Relaxed structures from a DFT study of Pb on Ru's site at the coherent twin boundary on (10-11) in Ru (P63/mmc)

They can include metastable forms and reference structures, such as a clean host or a free molecule. Learned potentials proposed many of the starting structures, and made any amorphous part.

A guest at one site (PbRu251), relaxed in r2SCAN:
252
Lattice="0 -9.7272 0 9.465 4.8636 0 0 0 37.0777" pbc="T T T"
Ru 8.105 -4.659 0.796
Ru 0.004 -4.65 0.807
Ru 5.405 -4.65 0.807
Ru 2.704 -4.548 0.804
Ru 1.311 0.135 0.783
Ru 4.098 0.135 0.783
Ru 6.768 0.205 0.796
Pb 2.704 -7.263 1.143
Ru 1.339 -2.405 1.149
Ru 4.07 -2.405 1.149
Ru 6.767 -2.411 1.15
Ru 9.386 -2.4 1.137
Ru 5.488 2.464 1.137
Ru 8.107 2.453 1.15
Ru 6.769 -5.757 2.864
Ru 1.312 -5.708 2.925
Ru 4.097 -5.708 2.925
Ru 0.001 -0.922 2.857
Ru 2.704 -0.903 2.855
Ru 5.407 -0.922 2.857
Ru 8.105 -0.893 2.864
Ru 2.704 -3.525 3.206
Ru 5.42 -3.51 3.216
Ru 8.122 -3.522 3.205
Ru 6.752 1.342 3.205
Ru 9.453 1.353 3.216
Ru 1.321 -8.418 3.276
Ru 4.088 1.309 3.276
Ru 2.704 -6.893 4.935
Ru 5.411 -6.895 4.946
Ru 1.35 -2.036 4.937
Ru 4.059 -2.036 4.937
Ru 6.764 -2.035 4.94
Ru 9.462 -2.031 4.946
Ru 8.11 2.829 4.94
Ru 9.464 -4.647 5.247
Ru 2.704 0.198 5.247
Ru 5.41 0.217 5.247
Ru 6.76 -4.656 5.258
Ru 1.348 -4.641 5.276
Ru 4.061 -4.641 5.276
Ru 8.113 0.208 5.258
Ru 1.351 -8.024 6.959
Ru 2.704 -3.168 6.955
Ru 5.411 -3.162 6.957
Ru 8.109 -3.167 6.958
Ru 4.057 1.704 6.959
Ru 6.764 1.696 6.958
Ru 9.463 1.702 6.957
Ru 2.704 -5.754 7.338
Ru 5.412 -5.741 7.348
Ru 9.462 -0.877 7.348
Ru 1.35 -0.872 7.352
Ru 4.059 -0.872 7.352
Ru 6.763 -0.877 7.351
Ru 8.111 3.987 7.351
Ru 0 -9.177 9.228
Ru 1.352 -6.938 9.232
Ru 4.056 -6.938 9.232
Ru 1.353 -4.313 9.234
Ru 4.055 -4.313 9.234
Ru 6.76 -4.313 9.232
Ru 0 -2.072 9.23
Ru 2.704 -2.072 9.228
Ru 5.409 -2.072 9.23
Ru 8.113 -2.075 9.232
Ru 2.704 0.549 9.227
Ru 5.408 0.55 9.228
Ru 8.113 0.55 9.232
Ru 6.761 2.789 9.232
Ru 0 -5.744 11.115
Ru 2.704 -5.742 11.112
Ru 5.408 -5.744 11.115
Ru 1.353 -0.881 11.117
Ru 4.056 -0.881 11.117
Ru 6.761 -0.881 11.116
Ru 8.112 3.982 11.116
Ru 1.352 -8.031 11.506
Ru 0.001 -3.167 11.503
Ru 2.704 -3.166 11.503
Ru 5.408 -3.167 11.503
Ru 8.113 -3.167 11.506
Ru 4.057 1.697 11.506
Ru 6.76 1.697 11.506
Ru 0 -9.521 13.201
Ru 1.352 -4.658 13.202
Ru 4.056 -4.658 13.202
Ru 6.76 -4.658 13.202
Ru 2.704 0.207 13.201
Ru 5.409 0.206 13.201
Ru 8.113 0.205 13.202
Ru 0 -6.904 13.522
Ru 2.704 -6.904 13.522
Ru 5.408 -6.904 13.522
Ru 1.352 -2.04 13.522
Ru 4.057 -2.04 13.522
Ru 6.761 -2.041 13.522
Ru 8.113 2.823 13.522
Ru 1.352 -8.391 15.241
Ru 0 -3.527 15.241
Ru 2.704 -3.527 15.24
Ru 5.408 -3.527 15.241
Ru 8.113 -3.527 15.241
Ru 4.057 1.337 15.241
Ru 6.761 1.336 15.241
Ru 1.352 -5.77 15.587
Ru 4.057 -5.77 15.587
Ru 6.761 -5.769 15.587
Ru 0 -0.906 15.586
Ru 2.704 -0.906 15.586
Ru 5.408 -0.906 15.586
Ru 8.113 -0.906 15.587
Ru 0 -7.265 17.291
Ru 2.704 -7.265 17.291
Ru 1.352 -2.402 17.291
Ru 4.057 -2.402 17.291
Ru 6.761 -2.402 17.291
Ru 5.408 2.462 17.291
Ru 8.113 2.462 17.291
Ru 0 -4.646 17.632
Ru 2.704 -4.646 17.632
Ru 5.409 -4.646 17.632
Ru 8.113 -4.646 17.632
Ru 1.352 0.218 17.632
Ru 4.056 0.218 17.632
Ru 6.761 0.217 17.632
Ru 1.352 -6.137 19.343
Ru 4.057 -6.137 19.343
Ru 6.761 -6.137 19.343
Ru 0 -1.274 19.343
Ru 2.704 -1.274 19.343
Ru 5.408 -1.274 19.343
Ru 8.113 -1.274 19.343
Ru 0 -8.382 19.684
Ru 1.352 -3.518 19.684
Ru 4.056 -3.518 19.684
Ru 6.761 -3.518 19.684
Ru 2.704 1.345 19.684
Ru 5.408 1.345 19.684
Ru 8.113 1.345 19.684
Ru 0 -5.014 21.389
Ru 2.704 -5.014 21.388
Ru 5.409 -5.014 21.389
Ru 8.113 -5.014 21.389
Ru 1.352 -0.151 21.389
Ru 4.056 -0.151 21.389
Ru 6.761 -0.15 21.389
Ru 1.352 -7.256 21.735
Ru 4.056 -7.256 21.735
Ru 0 -2.393 21.735
Ru 2.704 -2.393 21.735
Ru 5.409 -2.393 21.735
Ru 8.113 -2.393 21.735
Ru 6.761 2.471 21.735
Ru 0 -8.743 23.453
Ru 1.352 -3.88 23.453
Ru 4.056 -3.88 23.453
Ru 6.761 -3.879 23.453
Ru 2.704 0.984 23.454
Ru 5.409 0.984 23.453
Ru 8.113 0.984 23.453
Ru 0 -6.126 23.774
Ru 2.704 -6.126 23.773
Ru 5.409 -6.126 23.774
Ru 1.352 -1.262 23.774
Ru 4.056 -1.262 23.774
Ru 6.761 -1.262 23.773
Ru 8.112 3.602 23.773
Ru 1.353 -7.617 25.471
Ru 4.056 -7.617 25.471
Ru -0.001 -2.754 25.47
Ru 2.704 -2.752 25.471
Ru 5.409 -2.754 25.47
Ru 8.113 -2.753 25.471
Ru 6.76 2.11 25.471
Ru 1.352 -5.039 25.86
Ru 4.056 -5.039 25.86
Ru 6.761 -5.039 25.86
Ru 0 -0.176 25.861
Ru 2.704 -0.176 25.861
Ru 5.408 -0.176 25.861
Ru 8.112 -0.175 25.86
Ru 1.352 -8.71 27.745
Ru 2.704 -6.469 27.743
Ru 5.41 -6.47 27.746
Ru 0 -3.846 27.745
Ru 2.704 -3.847 27.744
Ru 5.408 -3.846 27.745
Ru 8.112 -3.846 27.744
Ru 1.353 -1.607 27.743
Ru 4.056 -1.607 27.743
Ru 6.761 -1.606 27.743
Ru 9.464 -1.607 27.746
Ru 4.056 1.017 27.745
Ru 6.761 1.017 27.744
Ru 8.113 3.258 27.743
Ru 1.352 -5.042 29.628
Ru 4.057 -5.042 29.628
Ru 6.761 -5.042 29.627
Ru 0 -0.177 29.629
Ru 2.704 -0.18 29.628
Ru 5.408 -0.177 29.629
Ru 8.112 -0.179 29.627
Ru 1.351 -7.619 30.019
Ru 4.057 -7.619 30.019
Ru 0 -2.758 30.021
Ru 2.704 -2.759 30.018
Ru 5.408 -2.758 30.021
Ru 8.112 -2.753 30.016
Ru 6.761 2.111 30.016
Ru 2.704 -6.131 31.716
Ru 5.412 -6.128 31.715
Ru 1.352 -1.269 31.712
Ru 4.056 -1.269 31.712
Ru 6.763 -1.268 31.718
Ru 9.462 -1.264 31.715
Ru 8.111 3.596 31.718
Ru 1.35 -3.887 32.032
Ru 4.059 -3.887 32.032
Ru 6.761 -3.881 32.035
Ru 9.461 -3.885 32.035
Ru 2.704 0.984 32.037
Ru 5.412 0.979 32.035
Ru 8.112 0.982 32.035
Ru 1.347 -7.273 33.746
Ru 4.062 -7.273 33.746
Ru 2.704 -2.4 33.755
Ru 5.412 -2.395 33.759
Ru 8.11 -2.4 33.757
Ru 6.763 2.464 33.757
Ru 9.461 2.468 33.759
Ru 0.009 -5.025 34.108
Ru 2.704 -5.013 34.117
Ru 5.399 -5.025 34.108
Ru 8.116 -5.016 34.104
Ru 1.338 -0.17 34.088
Ru 4.071 -0.17 34.088
Ru 6.758 -0.152 34.104
Ru 2.704 1.288 35.731
Ru 0.001 -8.394 35.816
Ru 1.345 -3.515 35.82
Ru 4.063 -3.515 35.82
Ru 6.762 -3.527 35.817
Ru 5.407 1.333 35.816
Ru 8.111 1.336 35.817
Ru 1.307 -6.117 36.098
Ru 4.102 -6.117 36.098
Ru 5.419 -1.29 36.145
Ru 9.454 3.574 36.145
Ru 6.756 -6.148 36.156
Ru 2.704 -1.276 36.161
Ru 8.118 -1.284 36.156

A guest at one site (PbRu251), relaxed in r2SCAN:
252
Lattice="0 -9.7272 0 9.465 4.8636 0 0 0 37.0777" pbc="T T T"
Ru 8.035 -4.651 0.812
Ru 2.717 -4.646 0.801
Ru 5.415 -4.64 0.8
Pb 1.352 0.213 0.804
Ru 4.134 0.212 0.812
Ru 6.755 0.224 0.8
Ru 9.452 0.217 0.801
Ru 1.352 -2.501 1.145
Ru 4.053 -2.402 1.143
Ru 8.116 2.462 1.143
Ru 2.745 -7.186 1.166
Ru 6.754 -2.392 1.153
Ru 9.424 -2.322 1.166
Ru 5.415 2.472 1.153
Ru 1.352 -5.77 2.858
Ru 4.067 -5.758 2.876
Ru 6.764 -5.762 2.863
Ru 2.751 -0.931 2.925
Ru 5.405 -0.898 2.863
Ru 8.102 -0.894 2.876
Ru 9.419 3.933 2.925
Ru 2.711 -3.534 3.207
Ru 5.41 -3.521 3.21
Ru 8.114 -3.519 3.21
Ru 4.055 1.344 3.21
Ru 6.759 1.343 3.21
Ru 9.458 1.33 3.207
Ru 1.352 -8.336 3.295
Ru 5.404 -6.905 4.936
Ru 1.352 -2.047 4.923
Ru 4.045 -2.032 4.931
Ru 6.765 -2.041 4.936
Ru 8.124 2.831 4.931
Ru 2.719 -6.888 4.953
Ru 9.45 -2.025 4.953
Ru 1.352 -4.655 5.258
Ru 4.061 -4.657 5.255
Ru 6.757 -4.655 5.256
Ru 9.46 -4.644 5.268
Ru 2.709 0.22 5.268
Ru 5.412 0.208 5.256
Ru 8.109 0.206 5.255
Ru 1.352 -8.031 6.956
Ru 2.707 -3.163 6.961
Ru 5.409 -3.169 6.957
Ru 8.109 -3.166 6.958
Ru 4.061 1.697 6.958
Ru 6.761 1.695 6.957
Ru 9.463 1.701 6.961
Ru 0 -5.739 7.349
Ru 2.704 -5.739 7.349
Ru 5.41 -5.743 7.344
Ru 1.352 -0.879 7.348
Ru 4.06 -0.884 7.346
Ru 6.759 -0.88 7.344
Ru 8.11 3.979 7.346
Ru 0.001 -9.177 9.23
Ru 1.352 -6.935 9.23
Ru 4.056 -6.938 9.23
Ru 1.352 -4.311 9.233
Ru 4.056 -4.312 9.225
Ru 6.76 -4.315 9.233
Ru -0.001 -2.073 9.232
Ru 2.705 -2.073 9.232
Ru 5.411 -2.074 9.231
Ru 8.113 -2.074 9.23
Ru 5.409 0.548 9.233
Ru 2.703 0.55 9.23
Ru 8.113 0.552 9.225
Ru 6.758 2.79 9.231
Ru 0 -5.745 11.116
Ru 2.704 -5.745 11.116
Ru 5.408 -5.745 11.116
Ru 1.352 -0.881 11.114
Ru 4.057 -0.879 11.113
Ru 6.761 -0.882 11.116
Ru 8.112 3.985 11.113
Ru 1.352 -8.03 11.504
Ru 0 -3.167 11.504
Ru 2.704 -3.167 11.504
Ru 5.408 -3.168 11.504
Ru 8.113 -3.165 11.505
Ru 4.057 1.698 11.505
Ru 6.761 1.696 11.504
Ru 0 -9.521 13.201
Ru 1.352 -4.657 13.201
Ru 4.056 -4.657 13.201
Ru 6.76 -4.658 13.201
Ru 2.705 0.206 13.201
Ru 5.409 0.206 13.201
Ru 8.113 0.206 13.201
Ru 0 -6.904 13.522
Ru 2.704 -6.904 13.522
Ru 5.409 -6.904 13.522
Ru 1.352 -2.04 13.521
Ru 4.057 -2.04 13.522
Ru 6.761 -2.041 13.522
Ru 8.113 2.823 13.522
Ru 1.352 -8.391 15.24
Ru 0 -3.527 15.24
Ru 2.704 -3.527 15.24
Ru 5.409 -3.527 15.241
Ru 8.113 -3.527 15.24
Ru 4.056 1.337 15.24
Ru 6.76 1.336 15.241
Ru 1.352 -5.769 15.587
Ru 4.057 -5.769 15.586
Ru 6.761 -5.769 15.587
Ru 0 -0.906 15.586
Ru 2.704 -0.906 15.586
Ru 5.409 -0.906 15.587
Ru 8.113 -0.906 15.586
Ru 0 -7.265 17.291
Ru 2.704 -7.265 17.291
Ru 1.352 -2.401 17.291
Ru 4.056 -2.401 17.291
Ru 6.761 -2.402 17.291
Ru 5.409 2.462 17.291
Ru 8.113 2.462 17.291
Ru 0 -4.646 17.632
Ru 2.704 -4.646 17.632
Ru 5.408 -4.646 17.632
Ru 8.113 -4.646 17.632
Ru 1.352 0.217 17.632
Ru 4.056 0.218 17.632
Ru 6.761 0.217 17.632
Ru 1.352 -6.137 19.343
Ru 4.056 -6.137 19.343
Ru 6.761 -6.137 19.343
Ru 0 -1.274 19.343
Ru 2.704 -1.274 19.343
Ru 5.409 -1.274 19.343
Ru 8.113 -1.274 19.343
Ru 0 -8.382 19.684
Ru 1.352 -3.518 19.684
Ru 4.056 -3.518 19.684
Ru 6.761 -3.518 19.684
Ru 2.704 1.345 19.684
Ru 5.409 1.345 19.684
Ru 8.113 1.345 19.684
Ru 0 -5.014 21.388
Ru 2.704 -5.014 21.388
Ru 5.409 -5.014 21.388
Ru 8.113 -5.014 21.388
Ru 1.352 -0.151 21.389
Ru 4.056 -0.15 21.388
Ru 6.761 -0.151 21.388
Ru 1.352 -7.256 21.735
Ru 4.056 -7.257 21.735
Ru 0 -2.393 21.734
Ru 2.704 -2.393 21.734
Ru 5.409 -2.393 21.735
Ru 8.113 -2.393 21.735
Ru 6.761 2.471 21.735
Ru 0 -8.743 23.453
Ru 1.352 -3.879 23.453
Ru 4.056 -3.879 23.453
Ru 6.761 -3.88 23.453
Ru 2.704 0.984 23.453
Ru 5.409 0.984 23.453
Ru 8.113 0.984 23.453
Ru 0 -6.126 23.773
Ru 2.704 -6.126 23.773
Ru 5.408 -6.126 23.773
Ru 1.352 -1.262 23.774
Ru 4.056 -1.263 23.774
Ru 6.761 -1.262 23.773
Ru 8.113 3.601 23.774
Ru 1.352 -7.616 25.47
Ru 4.056 -7.617 25.47
Ru 0 -2.753 25.471
Ru 2.704 -2.753 25.471
Ru 5.408 -2.753 25.47
Ru 8.113 -2.754 25.47
Ru 6.761 2.111 25.47
Ru 1.352 -5.039 25.86
Ru 4.056 -5.04 25.86
Ru 6.76 -5.04 25.859
Ru 0 -0.176 25.86
Ru 2.704 -0.176 25.86
Ru 5.409 -0.176 25.859
Ru 8.113 -0.176 25.86
Ru 1.352 -8.71 27.745
Ru -0.001 -6.47 27.745
Ru 2.705 -6.47 27.745
Ru 5.409 -6.47 27.744
Ru 0.001 -3.846 27.744
Ru 2.704 -3.846 27.744
Ru 5.408 -3.846 27.743
Ru 8.113 -3.847 27.745
Ru 1.352 -1.605 27.745
Ru 4.056 -1.607 27.742
Ru 6.761 -1.606 27.744
Ru 4.057 1.016 27.745
Ru 6.761 1.017 27.743
Ru 8.114 3.256 27.742
Ru 1.352 -5.043 29.63
Ru 4.056 -5.043 29.629
Ru 6.761 -5.04 29.626
Ru 0 -0.177 29.628
Ru 2.704 -0.177 29.628
Ru 5.409 -0.177 29.626
Ru 8.114 -0.18 29.629
Ru 1.352 -7.618 30.019
Ru 4.056 -7.62 30.019
Ru 0.001 -2.756 30.018
Ru 2.703 -2.756 30.018
Ru 5.41 -2.757 30.017
Ru 8.113 -2.756 30.019
Ru 6.76 2.107 30.017
Ru 2.707 -6.135 31.712
Ru 5.409 -6.131 31.712
Ru 1.352 -1.262 31.722
Ru 4.06 -1.269 31.715
Ru 6.76 -1.267 31.712
Ru 9.463 -1.271 31.712
Ru 8.109 3.594 31.715
Ru 1.352 -3.882 32.036
Ru 4.057 -3.888 32.034
Ru 6.758 -3.883 32.034
Ru 9.464 -3.889 32.034
Ru 2.706 0.974 32.034
Ru 5.411 0.981 32.034
Ru 8.112 0.976 32.034
Ru 2.709 -2.41 33.738
Ru 9.461 2.453 33.738
Ru 1.352 -7.252 33.766
Ru 4.057 -7.271 33.766
Ru 5.407 -2.398 33.755
Ru 8.112 -2.407 33.766
Ru 6.762 2.465 33.755
Ru 2.707 -5.02 34.104
Ru 5.412 -5.023 34.101
Ru 8.11 -5.026 34.094
Ru 1.352 -0.166 34.105
Ru 4.059 -0.163 34.094
Ru 6.758 -0.159 34.101
Ru 9.463 -0.156 34.104
Ru 1.352 -3.525 35.821
Ru 4.068 -3.538 35.812
Ru 6.771 -3.527 35.821
Ru 9.432 -3.495 35.75
Ru 5.398 1.337 35.821
Ru 8.101 1.326 35.812
Ru 2.737 1.369 35.75
Ru 2.744 -1.341 36.097
Ru 9.425 3.522 36.097
Ru 6.752 -6.153 36.157
Ru 1.352 -6.143 36.165
Ru 4.055 -6.124 36.164
Ru 5.417 -1.29 36.157
Ru 8.114 -1.261 36.164
